Relaxed structures from a DFT study of an adatom of H on free-standing monolayer 2H-WS2

They can include metastable forms and reference structures, such as a clean host or a free molecule. Learned potentials proposed many of the starting structures, and made any amorphous part.

A slab (HS72W36, charge +2, net moment 1 μB), relaxed in r2SCAN+rVV10:
109
Lattice="19.0199 0 0 -9.5099 16.4717 0 0 0 19" pbc="T T F"
S 0.006 1.835 7.31
S 3.17 1.83 7.31
S 6.34 1.831 7.303
S 9.51 1.831 7.304
S 12.679 1.83 7.31
S 15.843 1.835 7.311
S -1.585 4.57 7.309
S 1.588 4.575 7.305
S 4.756 4.574 7.303
S 7.925 4.575 7.303
S 11.094 4.574 7.304
S 14.262 4.574 7.306
S -3.171 7.318 7.303
S 0.001 7.318 7.303
S 3.172 7.319 7.303
S 6.341 7.32 7.304
S 9.509 7.32 7.304
S 12.678 7.319 7.303
S -4.758 10.066 7.303
S -1.585 10.065 7.303
S 1.588 10.066 7.303
S 4.757 10.064 7.306
S 7.925 10.065 7.31
S 11.093 10.064 7.306
S -6.344 12.813 7.309
S -3.172 12.813 7.303
S 0.002 12.813 7.303
S 3.174 12.813 7.309
S 6.338 12.803 7.311
S 9.511 12.803 7.311
S -7.918 15.559 7.31
S -4.754 15.559 7.305
S -1.585 15.558 7.303
S 1.584 15.559 7.306
S 4.747 15.559 7.311
S 7.925 15.556 7.367
W 0.047 0.027 8.884
W 3.178 -0.001 8.874
W 6.342 0.003 8.865
W 9.507 0.003 8.866
W 12.672 -0.001 8.875
W 15.803 0.027 8.885
W -1.585 2.743 8.875
W 4.758 2.747 8.867
W 7.925 2.745 8.864
W 11.092 2.747 8.868
W 1.59 2.752 8.874
W 14.26 2.752 8.875
W 0.002 5.49 8.867
W 3.173 5.489 8.865
W 6.342 5.49 8.864
W 9.508 5.49 8.864
W 12.677 5.49 8.866
W 15.848 5.49 8.867
W -1.585 8.233 8.862
W 1.587 8.235 8.863
W 4.756 8.233 8.866
W 7.925 8.231 8.868
W 11.094 8.233 8.866
W 14.263 8.235 8.864
W -3.171 10.982 8.862
W 0 10.982 8.863
W 3.172 10.978 8.867
W 6.336 10.974 8.875
W 9.513 10.974 8.874
W 12.678 10.978 8.867
W -7.926 13.727 8.875
W -4.755 13.729 8.867
W -1.585 13.727 8.863
W 1.584 13.729 8.867
W 4.755 13.727 8.875
W 7.925 13.671 8.885
S 7.926 15.557 10.339
S 3.179 1.835 10.434
S 6.342 1.832 10.427
S 9.507 1.831 10.427
S 12.671 1.835 10.434
S 0.01 1.854 10.446
S 15.84 1.854 10.446
S -1.585 4.58 10.429
S 1.59 4.584 10.431
S 4.758 4.577 10.427
S 7.925 4.575 10.425
S 11.092 4.577 10.427
S 14.26 4.584 10.431
S -3.171 7.322 10.424
S 0.001 7.321 10.424
S 3.171 7.32 10.425
S 6.34 7.317 10.427
S 9.51 7.317 10.427
S 12.679 7.32 10.425
S -4.754 10.065 10.424
S -1.585 10.065 10.421
S 1.584 10.065 10.425
S 4.75 10.057 10.431
S 7.925 10.056 10.434
S 11.1 10.057 10.431
S -6.336 12.808 10.429
S -3.169 12.811 10.424
S -0.001 12.811 10.425
S 3.165 12.808 10.43
S 6.324 12.791 10.446
S 9.526 12.791 10.446
S -7.9 15.553 10.446
S -4.745 15.556 10.431
S -1.585 15.557 10.425
S 1.575 15.556 10.431
S 4.73 15.553 10.446
H 7.927 15.556 11.697

A slab (HS72W36, charge +1), relaxed in r2SCAN+rVV10:
109
Lattice="19.0199 0 0 -9.5099 16.4717 0 0 0 19" pbc="T T F"
S 3.181 1.833 7.317
S 6.344 1.832 7.311
S 9.511 1.832 7.307
S 12.677 1.832 7.312
S 15.84 1.832 7.318
S -1.592 4.582 7.317
S 1.593 4.582 7.317
S 4.758 4.577 7.316
S 7.926 4.577 7.308
S 11.095 4.577 7.308
S 14.263 4.576 7.317
S -3.173 7.322 7.311
S 0.001 7.319 7.314
S 3.174 7.322 7.311
S 6.342 7.32 7.308
S 9.511 7.321 7.307
S 12.679 7.32 7.308
S -4.755 10.065 7.307
S -1.585 10.065 7.306
S 1.587 10.065 7.306
S 4.757 10.065 7.307
S 7.927 10.065 7.308
S 11.095 10.064 7.308
S -6.34 12.808 7.311
S -3.17 12.811 7.306
S 0.001 12.811 7.305
S 3.172 12.811 7.306
S 6.341 12.808 7.311
S 9.51 12.809 7.316
S -7.921 15.547 7.317
S 7.922 15.547 7.317
S -4.756 15.558 7.315
S -1.585 15.558 7.306
S 1.586 15.558 7.307
S 4.757 15.557 7.315
S 0 1.83 7.371
W 3.171 0 8.882
W 6.344 0.001 8.873
W 9.51 0 8.87
W 12.677 0.001 8.874
W 15.849 -0.001 8.883
W 4.766 2.745 8.881
W 7.928 2.748 8.872
W 11.092 2.747 8.873
W 14.255 2.745 8.882
W 1.634 2.772 8.89
W 17.387 2.773 8.89
W -3.174 5.499 8.881
W 0 5.491 8.882
W 3.176 5.499 8.881
W 6.345 5.493 8.874
W 9.511 5.492 8.871
W 12.676 5.493 8.875
W -1.587 8.238 8.873
W 1.588 8.238 8.873
W 4.759 8.237 8.872
W 7.927 8.235 8.871
W 11.095 8.235 8.871
W 14.262 8.237 8.872
W -3.17 10.981 8.869
W 0.001 10.981 8.868
W 3.171 10.981 8.87
W 6.341 10.977 8.872
W 9.511 10.976 8.874
W 12.68 10.977 8.872
W -7.919 13.717 8.881
W -4.753 13.723 8.873
W -1.584 13.726 8.868
W 1.586 13.726 8.868
W 4.755 13.723 8.874
W 7.921 13.717 8.881
W 9.511 16.416 8.89
S 0.002 1.829 10.339
S 6.353 1.829 10.439
S 9.51 1.829 10.435
S 12.668 1.829 10.44
S 4.766 4.581 10.442
S 7.929 4.577 10.437
S 11.092 4.577 10.437
S 14.255 4.581 10.442
S -3.174 7.332 10.439
S 0.001 7.329 10.437
S 3.176 7.332 10.439
S 6.344 7.323 10.437
S 9.511 7.321 10.435
S 12.678 7.323 10.436
S -4.754 10.066 10.434
S -1.584 10.069 10.433
S 1.585 10.069 10.433
S 4.755 10.066 10.435
S 7.925 10.062 10.436
S 11.096 10.062 10.436
S -6.332 12.801 10.439
S -3.166 12.81 10.433
S 0.001 12.811 10.431
S 3.168 12.81 10.434
S 6.334 12.801 10.439
S 9.511 12.799 10.442
S -4.747 15.552 10.437
S -1.582 15.555 10.434
S 1.583 15.554 10.434
S 4.748 15.552 10.438
S 3.197 1.827 10.452
S 15.824 1.827 10.452
S -1.595 4.6 10.452
S 1.596 4.6 10.452
S -7.908 15.535 10.452
S 7.909 15.536 10.453
H 0.006 1.824 11.695

A slab (HS72W36, charge +1), relaxed in r2SCAN+rVV10:
109
Lattice="19.0199 0 0 -9.5099 16.4717 0 0 0 19" pbc="T T F"
S 0.001 1.815 7.816
S 3.17 1.824 7.801
S 6.339 1.831 7.782
S 9.511 1.831 7.772
S 12.683 1.831 7.774
S 15.855 1.827 7.789
S -1.584 4.569 7.783
S 1.587 4.568 7.787
S 4.757 4.572 7.78
S 7.926 4.575 7.772
S 11.096 4.575 7.77
S 14.266 4.573 7.774
S -3.17 7.319 7.772
S 0 7.317 7.774
S 3.171 7.318 7.773
S 6.342 7.319 7.772
S 9.511 7.32 7.772
S 12.68 7.32 7.772
S -4.757 10.067 7.777
S -1.588 10.067 7.773
S 1.585 10.066 7.771
S 4.758 10.066 7.773
S 7.929 10.066 7.78
S 11.094 10.066 7.782
S -6.35 12.815 7.801
S -3.179 12.816 7.784
S -0.002 12.813 7.773
S 3.173 12.813 7.774
S 6.347 12.813 7.786
S 9.515 12.814 7.801
S -7.921 15.554 7.845
S -4.764 15.563 7.801
S -1.587 15.558 7.777
S 1.586 15.558 7.772
S 4.761 15.559 7.783
S 7.939 15.563 7.816
W 6.349 0.004 9.349
W 9.512 0.002 9.336
W 12.678 0.002 9.338
W 7.929 2.747 9.339
W 11.096 2.746 9.335
W 14.263 2.746 9.343
W 0 5.492 9.343
W 3.174 5.493 9.342
W 6.344 5.491 9.337
W 9.512 5.489 9.334
W 12.68 5.489 9.335
W 15.847 5.491 9.338
W -1.585 8.235 9.335
W 1.586 8.236 9.335
W 4.757 8.235 9.335
W 7.926 8.232 9.337
W 11.095 8.231 9.338
W 14.265 8.233 9.336
W -3.171 10.98 9.34
W 0 10.981 9.334
W 3.17 10.98 9.335
W 6.34 10.976 9.342
W 12.681 10.971 9.349
W -1.584 13.727 9.34
W 1.585 13.727 9.335
W 4.754 13.725 9.343
W 0.001 -0.001 9.393
W 3.186 0.017 9.384
W 15.842 0.003 9.359
W 1.592 2.749 9.364
W 4.761 2.749 9.354
W 17.428 2.751 9.359
W 9.51 10.974 9.353
W -4.756 13.727 9.359
W 7.925 13.718 9.363
W 11.088 13.704 9.384
S 6.354 1.836 10.911
S 9.514 1.831 10.9
S 12.675 1.832 10.902
S 15.837 1.837 10.919
S -0.004 1.884 10.933
S 3.186 1.855 10.935
S -1.591 4.591 10.909
S 1.589 4.592 10.912
S 4.763 4.586 10.907
S 7.93 4.578 10.901
S 11.095 4.575 10.898
S 14.261 4.579 10.902
S -3.17 7.322 10.9
S 0 7.326 10.9
S 3.172 7.325 10.9
S 6.341 7.32 10.9
S 9.51 7.315 10.9
S 12.681 7.316 10.9
S -4.749 10.056 10.905
S -1.583 10.065 10.899
S 1.585 10.066 10.897
S 4.752 10.062 10.9
S 7.92 10.054 10.907
S 11.096 10.051 10.91
S -6.324 12.78 10.927
S -3.162 12.807 10.909
S 0.002 12.81 10.899
S 3.166 12.808 10.9
S 6.328 12.799 10.912
S 9.496 12.785 10.935
S 7.876 15.533 10.933
S -4.72 15.558 10.927
S -1.573 15.556 10.905
S 1.584 15.556 10.899
S 4.739 15.554 10.909
S -7.776 15.47 11.033
H -9.032 16.194 11.23

A slab (HS72W36, net moment 1 μB), relaxed in r2SCAN+rVV10:
109
Lattice="19.0199 0 0 -9.5099 16.4717 0 0 0 19" pbc="T T F"
S -0.013 1.822 7.43
S 3.187 1.821 7.355
S 6.348 1.827 7.37
S 9.514 1.828 7.377
S 12.683 1.83 7.386
S 15.86 1.832 7.41
S -1.587 4.559 7.41
S 1.587 4.594 7.355
S 4.761 4.578 7.366
S 7.931 4.576 7.372
S 11.1 4.576 7.381
S 14.271 4.574 7.394
S -3.168 7.314 7.394
S -0.004 7.315 7.388
S 3.171 7.329 7.37
S 6.344 7.325 7.372
S 9.515 7.323 7.379
S 12.684 7.321 7.387
S -4.755 10.065 7.39
S -1.587 10.063 7.387
S 1.582 10.066 7.38
S 4.756 10.069 7.377
S 7.929 10.07 7.381
S 11.097 10.069 7.387
S -6.344 12.815 7.395
S -3.173 12.81 7.387
S -0.002 12.81 7.382
S 3.17 12.812 7.382
S 6.342 12.814 7.386
S 9.512 12.816 7.394
S -7.94 15.562 7.41
S -4.762 15.555 7.388
S -1.586 15.554 7.38
S 1.586 15.556 7.381
S 4.759 15.558 7.39
S 7.932 15.563 7.41
W 6.341 0.002 8.941
W 9.509 -0.001 8.942
W 12.678 -0.002 8.948
W 4.763 2.746 8.927
W 7.927 2.746 8.936
W 11.094 2.745 8.943
W 1.62 2.765 8.887
W 3.175 5.496 8.927
W 6.344 5.493 8.931
W 9.512 5.491 8.94
W 1.587 8.235 8.941
W 4.757 8.237 8.936
W 7.926 8.236 8.94
W 11.096 8.236 8.947
W 0 10.98 8.946
W 3.169 10.98 8.942
W 6.339 10.979 8.944
W -1.586 13.726 8.946
W 1.584 13.725 8.944
W 4.753 13.724 8.949
W 3.166 0.008 8.952
W 14.258 2.745 8.956
W 17.428 2.737 8.998
W -3.169 5.488 8.963
W 0.005 5.482 8.952
W 12.68 5.491 8.95
W -4.754 8.235 8.953
W -1.584 8.235 8.952
W -6.34 10.981 8.953
W -3.169 10.981 8.951
W 9.511 10.981 8.95
W -7.926 13.727 8.963
W -4.755 13.727 8.952
W 7.922 13.72 8.956
W 6.334 16.468 8.965
W 9.5 16.469 8.998
S 3.167 1.848 10.491
S 6.34 1.835 10.499
S 9.506 1.83 10.503
S 12.668 1.828 10.512
S 15.82 1.825 10.531
S -1.581 4.59 10.533
S 1.599 4.563 10.491
S 4.759 4.577 10.489
S 7.924 4.576 10.498
S 11.09 4.575 10.507
S 14.258 4.576 10.52
S -3.169 7.324 10.518
S 0.008 7.318 10.509
S 3.175 7.318 10.499
S 6.34 7.319 10.498
S 9.508 7.319 10.505
S 12.678 7.321 10.513
S -4.754 10.066 10.515
S -1.582 10.067 10.513
S 1.587 10.063 10.505
S 4.754 10.062 10.503
S 7.923 10.062 10.507
S 11.094 10.063 10.513
S -6.336 12.81 10.518
S -3.167 12.813 10.513
S 0 12.811 10.508
S 3.166 12.807 10.507
S 6.332 12.802 10.512
S 9.508 12.804 10.521
S 4.743 15.549 10.518
S 7.906 15.533 10.532
S -7.909 15.552 10.533
S -4.753 15.564 10.509
S -1.586 15.559 10.505
S 1.58 15.555 10.507
S -0.093 1.776 10.666
H 18.04 1.264 11.645

A slab (HS72W36, net moment 1 μB), relaxed in r2SCAN+rVV10:
109
Lattice="19.0199 0 0 -9.5099 16.4717 0 0 0 19" pbc="T T F"
S 3.188 1.831 7.33
S 6.347 1.833 7.329
S 9.512 1.83 7.325
S 12.676 1.83 7.328
S 15.836 1.829 7.324
S -1.591 4.588 7.325
S 1.595 4.594 7.326
S 4.76 4.58 7.331
S 7.928 4.577 7.326
S 11.096 4.577 7.325
S 14.262 4.577 7.333
S -3.171 7.325 7.329
S 0.001 7.323 7.331
S 3.175 7.326 7.328
S 6.343 7.322 7.327
S 9.511 7.32 7.326
S 12.68 7.32 7.326
S -4.755 10.065 7.326
S -1.585 10.067 7.324
S 1.586 10.068 7.325
S 4.755 10.067 7.324
S 7.926 10.063 7.326
S 11.096 10.064 7.326
S -6.338 12.805 7.33
S -3.168 12.81 7.325
S 0 12.811 7.324
S 3.169 12.81 7.324
S 6.338 12.805 7.328
S 9.508 12.805 7.332
S -7.916 15.542 7.329
S 7.914 15.54 7.324
S -4.754 15.556 7.331
S -1.583 15.556 7.325
S 1.585 15.556 7.324
S 4.753 15.555 7.331
S 0.002 1.828 7.394
W 9.512 0 8.886
W 15.848 -0.001 8.893
W 4.767 2.749 8.893
W 7.932 2.747 8.888
W 11.092 2.748 8.888
W 14.258 2.742 8.894
W 1.651 2.792 8.895
W 17.37 2.781 8.896
W -3.171 5.498 8.894
W -0.001 5.493 8.893
W 3.177 5.502 8.893
W 6.346 5.493 8.889
W 9.513 5.49 8.888
W 12.676 5.493 8.89
W -1.584 8.242 8.888
W 1.588 8.241 8.888
W 4.759 8.242 8.888
W 7.927 8.235 8.888
W 11.097 8.235 8.888
W 14.261 8.237 8.888
W -3.168 10.98 8.887
W 0 10.981 8.886
W 3.171 10.981 8.886
W 6.338 10.975 8.888
W 9.511 10.975 8.89
W 12.681 10.975 8.888
W -4.749 13.725 8.889
W -1.584 13.726 8.886
W 1.585 13.727 8.886
W 4.752 13.721 8.888
W 7.918 13.717 8.893
W 11.098 13.716 8.894
W 9.501 16.389 8.896
W -6.337 16.469 8.893
W -3.165 16.469 8.888
W 3.165 16.469 8.888
S 0.001 1.828 10.321
S 6.353 1.83 10.45
S 9.511 1.829 10.449
S 7.93 4.576 10.45
S 0.001 7.329 10.448
S 6.344 7.324 10.45
S 9.511 7.32 10.449
S -4.753 10.066 10.449
S -1.584 10.069 10.449
S 1.586 10.07 10.448
S 7.925 10.062 10.45
S -6.332 12.801 10.45
S -3.166 12.81 10.448
S 0 12.811 10.447
S 3.167 12.809 10.449
S -4.749 15.553 10.449
S -1.581 15.554 10.448
S 1.583 15.555 10.449
S 4.748 15.552 10.448
S 3.199 1.827 10.459
S 12.671 1.827 10.451
S 15.825 1.824 10.464
S -1.592 4.6 10.464
S 1.596 4.606 10.463
S 4.765 4.583 10.453
S 11.094 4.577 10.451
S 14.257 4.58 10.451
S -3.172 7.331 10.451
S 3.176 7.332 10.451
S 12.679 7.322 10.451
S 4.754 10.067 10.45
S 11.097 10.062 10.45
S 6.333 12.801 10.451
S 9.508 12.799 10.453
S -7.907 15.534 10.46
S 7.904 15.533 10.465
H -0.017 1.832 11.676

A slab (HS72W36, charge +1), relaxed in HSE06:
109
Lattice="18.9535 0 0 -9.4768 16.4142 0 0 0 19" pbc="T T F"
S 3.169 1.826 7.321
S 6.321 1.825 7.316
S 9.477 1.825 7.312
S 12.633 1.825 7.315
S 15.785 1.826 7.321
S -1.586 4.567 7.321
S 1.587 4.567 7.321
S 4.74 4.56 7.321
S 7.898 4.561 7.312
S 11.056 4.561 7.313
S 14.213 4.56 7.321
S -3.162 7.297 7.316
S 0 7.294 7.32
S 3.162 7.297 7.316
S 6.32 7.295 7.313
S 9.477 7.295 7.312
S 12.634 7.295 7.313
S -4.739 10.03 7.312
S -1.58 10.03 7.312
S 1.58 10.03 7.312
S 4.739 10.03 7.312
S 7.898 10.029 7.313
S 11.055 10.029 7.313
S -6.317 12.763 7.316
S -3.159 12.766 7.312
S 0 12.766 7.311
S 3.16 12.766 7.312
S 6.318 12.763 7.316
S 9.477 12.764 7.321
S -7.894 15.492 7.322
S -4.739 15.503 7.319
S -1.579 15.502 7.312
S 1.58 15.503 7.312
S 4.74 15.503 7.319
S 7.895 15.492 7.322
S 0 1.823 7.375
W 3.16 -0.001 8.882
W 6.322 0 8.874
W 9.477 0 8.87
W 12.633 0 8.874
W 15.794 -0.001 8.882
W 4.749 2.735 8.881
W 7.9 2.737 8.872
W 11.054 2.737 8.872
W 14.205 2.735 8.881
W 1.627 2.762 8.89
W 17.328 2.762 8.89
W -3.163 5.48 8.881
W 0 5.472 8.882
W 3.164 5.48 8.881
W 6.322 5.473 8.874
W 9.477 5.472 8.871
W 12.632 5.474 8.874
W -1.582 8.21 8.874
W 1.582 8.209 8.874
W 4.742 8.208 8.872
W 7.898 8.206 8.871
W 11.055 8.206 8.871
W 14.212 8.208 8.873
W -3.159 10.942 8.871
W 0 10.943 8.87
W 3.159 10.943 8.87
W 6.318 10.939 8.872
W 9.477 10.938 8.875
W 12.636 10.939 8.873
W -7.891 13.67 8.881
W -4.737 13.675 8.874
W -1.579 13.678 8.869
W 1.58 13.678 8.869
W 4.737 13.675 8.874
W 7.892 13.67 8.881
W 9.477 16.36 8.89
S 0 1.823 10.337
S 3.187 1.82 10.448
S 6.33 1.822 10.435
S 9.477 1.823 10.431
S 12.624 1.822 10.435
S 15.767 1.82 10.447
S -1.59 4.585 10.447
S 1.59 4.585 10.447
S 4.748 4.565 10.437
S 7.901 4.561 10.432
S 11.053 4.561 10.432
S 14.205 4.565 10.437
S -3.164 7.306 10.435
S 0 7.303 10.433
S 3.164 7.306 10.435
S 6.321 7.297 10.432
S 9.477 7.295 10.43
S 12.633 7.297 10.432
S -4.738 10.031 10.431
S -1.579 10.034 10.43
S 1.579 10.034 10.43
S 4.738 10.031 10.431
S 7.897 10.027 10.432
S 11.057 10.027 10.432
S -6.31 12.756 10.435
S -3.155 12.765 10.43
S 0 12.766 10.427
S 3.156 12.765 10.43
S 6.311 12.757 10.435
S 9.477 12.755 10.437
S -7.88 15.48 10.448
S -4.731 15.498 10.433
S -1.576 15.5 10.43
S 1.577 15.5 10.43
S 4.731 15.498 10.433
S 7.88 15.48 10.448
H 0.001 1.822 11.689

A slab (HS72W36, net moment 1 μB), relaxed in HSE06:
109
Lattice="18.9535 0 0 -9.4768 16.4142 0 0 0 19" pbc="T T F"
S -0.015 1.815 7.444
S 3.181 1.81 7.36
S 6.328 1.819 7.379
S 9.481 1.822 7.388
S 12.64 1.824 7.398
S 15.805 1.826 7.424
S -1.583 4.541 7.424
S 1.579 4.585 7.36
S 4.745 4.563 7.374
S 7.905 4.56 7.382
S 11.062 4.56 7.393
S 14.221 4.558 7.407
S -3.158 7.289 7.407
S -0.006 7.29 7.399
S 3.16 7.306 7.379
S 6.322 7.301 7.382
S 9.482 7.298 7.39
S 12.639 7.295 7.399
S -4.739 10.03 7.402
S -1.582 10.028 7.399
S 1.576 10.032 7.39
S 4.739 10.035 7.388
S 7.901 10.035 7.393
S 11.058 10.034 7.399
S -6.323 12.77 7.407
S -3.163 12.765 7.399
S -0.002 12.765 7.394
S 3.159 12.768 7.393
S 6.32 12.77 7.398
S 9.479 12.772 7.407
S -7.915 15.508 7.424
S -4.745 15.499 7.399
S -1.58 15.499 7.39
S 1.581 15.501 7.393
S 4.743 15.505 7.402
S 7.905 15.51 7.424
W 6.319 0.002 8.946
W 9.476 -0.001 8.948
W 4.747 2.736 8.93
W 7.9 2.736 8.941
W 1.62 2.759 8.883
W 3.163 5.479 8.93
W 6.322 5.474 8.935
W 9.478 5.472 8.946
W 1.582 8.207 8.946
W 4.74 8.209 8.941
W 7.899 8.208 8.946
W 3.158 10.942 8.948
W 3.155 0.006 8.958
W 11.055 2.735 8.95
W 14.208 2.736 8.965
W 17.366 2.727 9.01
W -3.159 5.469 8.972
W 0.003 5.465 8.958
W 12.636 5.472 8.958
W -4.738 8.207 8.961
W -1.579 8.207 8.96
W 11.057 8.207 8.954
W -6.318 10.943 8.961
W -3.159 10.943 8.959
W 0 10.942 8.952
W 6.317 10.941 8.95
W 9.477 10.942 8.958
W -7.899 13.679 8.972
W -4.738 13.679 8.96
W -1.58 13.678 8.952
W 1.578 13.677 8.951
W 4.736 13.677 8.956
W 7.894 13.672 8.965
W 3.156 16.413 8.956
W 6.311 16.41 8.974
W 9.466 16.412 9.01
S 3.154 1.844 10.488
S 6.318 1.829 10.499
S 9.472 1.824 10.504
S 12.623 1.821 10.515
S 15.762 1.819 10.536
S 1.594 4.545 10.488
S -1.575 4.577 10.536
S 4.741 4.561 10.487
S 7.895 4.56 10.499
S 11.051 4.559 10.509
S 14.207 4.561 10.524
S -3.158 7.3 10.521
S 0.009 7.294 10.511
S 3.164 7.292 10.499
S 6.318 7.293 10.499
S 9.474 7.293 10.506
S 12.633 7.296 10.516
S -4.737 10.031 10.518
S -1.576 10.032 10.515
S 1.581 10.028 10.507
S 4.737 10.026 10.504
S 7.894 10.026 10.509
S 11.055 10.028 10.516
S -6.313 12.764 10.521
S -3.156 12.768 10.515
S 0 12.766 10.51
S 3.155 12.762 10.509
S 6.309 12.756 10.515
S 9.474 12.759 10.524
S -7.879 15.497 10.536
S -4.735 15.51 10.511
S -1.581 15.505 10.507
S 1.574 15.5 10.509
S 4.725 15.494 10.521
S 7.877 15.477 10.536
S -0.106 1.763 10.687
H 17.96 1.249 11.64

A slab (HS72W36, charge -1), relaxed in r2SCAN+rVV10:
109
Lattice="19.0199 0 0 -9.5099 16.4717 0 0 0 19" pbc="T T F"
S 3.194 1.818 7.327
S 1.587 4.602 7.326
S -0.036 1.809 7.401
S 6.35 1.825 7.362
S 9.515 1.828 7.379
S 12.686 1.828 7.392
S 15.873 1.83 7.431
S -1.586 4.544 7.415
S 4.764 4.58 7.354
S 7.934 4.576 7.371
S 11.103 4.574 7.387
S 14.274 4.57 7.4
S -3.166 7.308 7.399
S -0.006 7.316 7.38
S 3.172 7.332 7.362
S 6.345 7.328 7.371
S 9.516 7.324 7.383
S 12.686 7.319 7.392
S -4.755 10.066 7.394
S -1.588 10.064 7.388
S 1.582 10.069 7.378
S 4.756 10.072 7.379
S 7.929 10.073 7.387
S 11.097 10.071 7.393
S -6.349 12.821 7.4
S -3.173 12.81 7.389
S -0.002 12.811 7.384
S 3.171 12.814 7.387
S 6.341 12.818 7.392
S 9.51 12.822 7.4
S -7.952 15.571 7.416
S -4.763 15.554 7.381
S -1.584 15.552 7.379
S 1.588 15.556 7.387
S 4.762 15.56 7.4
S 7.936 15.576 7.431
W 1.598 2.754 8.827
W 3.169 0.024 8.936
W 6.339 0.002 8.935
W 9.507 -0.001 8.944
W 4.757 2.744 8.91
W 7.924 2.744 8.934
W 11.093 2.742 8.948
W 0.021 5.478 8.934
W 3.17 5.493 8.909
W 6.343 5.492 8.925
W 9.512 5.49 8.942
W 1.586 8.235 8.934
W 4.754 8.235 8.933
W 7.926 8.237 8.941
W 0 10.98 8.946
W 3.168 10.979 8.943
W 6.337 10.981 8.948
W -1.586 13.726 8.947
W 1.582 13.725 8.948
W -0.018 0.037 9.03
W -1.561 2.71 9.03
W 14.258 2.743 8.963
W 12.683 5.488 8.955
W 15.853 5.481 8.968
W -4.751 8.234 8.956
W -1.581 8.234 8.951
W 11.097 8.237 8.951
W -6.339 10.985 8.956
W -3.169 10.982 8.953
W 9.51 10.985 8.955
W -4.754 13.731 8.952
W 4.752 13.725 8.956
W 7.92 13.721 8.963
W 11.088 13.733 8.969
W 3.167 16.469 8.957
W 6.33 16.466 8.984
S 6.328 1.836 10.492
S 9.501 1.83 10.504
S 12.667 1.827 10.521
S 15.821 1.821 10.55
S 3.131 1.864 10.466
S 1.595 4.526 10.466
S -1.566 4.591 10.533
S 4.751 4.573 10.473
S 7.919 4.575 10.496
S 11.09 4.574 10.509
S 14.261 4.573 10.526
S -3.163 7.321 10.518
S 0.014 7.308 10.499
S 3.169 7.308 10.491
S 6.337 7.316 10.496
S 9.507 7.319 10.506
S 12.68 7.321 10.516
S -4.753 10.067 10.517
S -1.581 10.065 10.514
S 1.586 10.059 10.503
S 4.751 10.058 10.504
S 7.922 10.062 10.509
S 11.095 10.066 10.516
S -6.336 12.816 10.519
S -3.168 12.815 10.514
S -0.002 12.81 10.509
S 3.163 12.804 10.511
S 6.331 12.801 10.521
S 9.506 12.809 10.527
S 4.736 15.545 10.531
S 7.903 15.535 10.55
S -7.902 15.564 10.534
S -4.759 15.575 10.5
S -1.591 15.561 10.504
S 1.576 15.554 10.511
S -0.161 1.736 10.776
H 17.882 1.168 11.674

A slab (HS72W36, charge -1), relaxed in HSE06:
109
Lattice="18.9535 0 0 -9.4768 16.4142 0 0 0 19" pbc="T T F"
S 3.189 1.808 7.328
S 1.581 4.594 7.327
S -0.04 1.8 7.412
S 6.33 1.819 7.367
S 9.484 1.822 7.386
S 12.643 1.822 7.401
S 15.818 1.823 7.443
S -1.58 4.524 7.426
S 4.75 4.566 7.358
S 7.908 4.561 7.377
S 11.066 4.559 7.394
S 14.226 4.554 7.409
S -3.155 7.281 7.408
S -0.006 7.292 7.386
S 3.162 7.308 7.366
S 6.325 7.304 7.377
S 9.484 7.299 7.39
S 12.642 7.294 7.401
S -4.739 10.031 7.402
S -1.583 10.029 7.395
S 1.577 10.035 7.384
S 4.74 10.038 7.385
S 7.902 10.039 7.394
S 11.059 10.037 7.401
S -6.328 12.777 7.408
S -3.163 12.765 7.396
S -0.001 12.766 7.391
S 3.16 12.77 7.393
S 6.32 12.774 7.401
S 9.478 12.778 7.409
S -7.928 15.518 7.427
S -4.745 15.499 7.386
S -1.577 15.498 7.384
S 1.583 15.502 7.394
S 4.745 15.506 7.409
S 7.908 15.522 7.443
W 1.597 2.748 8.816
W 3.16 0.023 8.936
W 6.318 0.002 8.935
W 9.475 -0.001 8.945
W 4.742 2.735 8.908
W 7.897 2.735 8.935
W 0.022 5.461 8.935
W 3.161 5.475 8.908
W 6.322 5.474 8.925
W 9.479 5.472 8.944
W 1.582 8.207 8.935
W 4.738 8.207 8.934
W 7.899 8.209 8.944
W 0 10.942 8.948
W 3.157 10.941 8.945
W -1.58 13.679 8.948
W 1.577 13.677 8.95
W -0.021 0.035 9.038
W -1.558 2.699 9.038
W 11.055 2.733 8.951
W 14.208 2.734 8.968
W 12.64 5.47 8.959
W 15.798 5.462 8.972
W -4.734 8.206 8.96
W -1.574 8.205 8.954
W 11.059 8.208 8.954
W -6.317 10.946 8.96
W -3.158 10.943 8.956
W 6.315 10.943 8.951
W 9.478 10.946 8.959
W -4.737 13.684 8.954
W 4.734 13.677 8.96
W 7.893 13.673 8.968
W 11.05 13.686 8.973
W 3.155 16.412 8.96
W 6.306 16.407 8.989
S 6.305 1.83 10.486
S 9.467 1.824 10.501
S 12.622 1.821 10.519
S 15.761 1.815 10.549
S 3.117 1.861 10.457
S 1.591 4.506 10.457
S -1.556 4.578 10.532
S 4.734 4.557 10.467
S 7.891 4.559 10.492
S 11.051 4.559 10.508
S 14.212 4.559 10.527
S -3.151 7.296 10.517
S 0.016 7.283 10.496
S 3.158 7.281 10.486
S 6.315 7.29 10.492
S 9.474 7.293 10.504
S 12.636 7.296 10.515
S -4.735 10.032 10.515
S -1.574 10.03 10.511
S 1.581 10.023 10.5
S 4.734 10.022 10.501
S 7.894 10.027 10.508
S 11.057 10.031 10.515
S -6.313 12.772 10.518
S -3.157 12.771 10.511
S -0.002 12.765 10.506
S 3.152 12.759 10.509
S 6.308 12.755 10.519
S 9.474 12.763 10.527
S -7.87 15.512 10.533
S -4.741 15.522 10.496
S -1.585 15.507 10.5
S 1.569 15.5 10.509
S 4.718 15.49 10.53
S 7.872 15.477 10.549
S -0.176 1.721 10.795
H 17.808 1.157 11.673
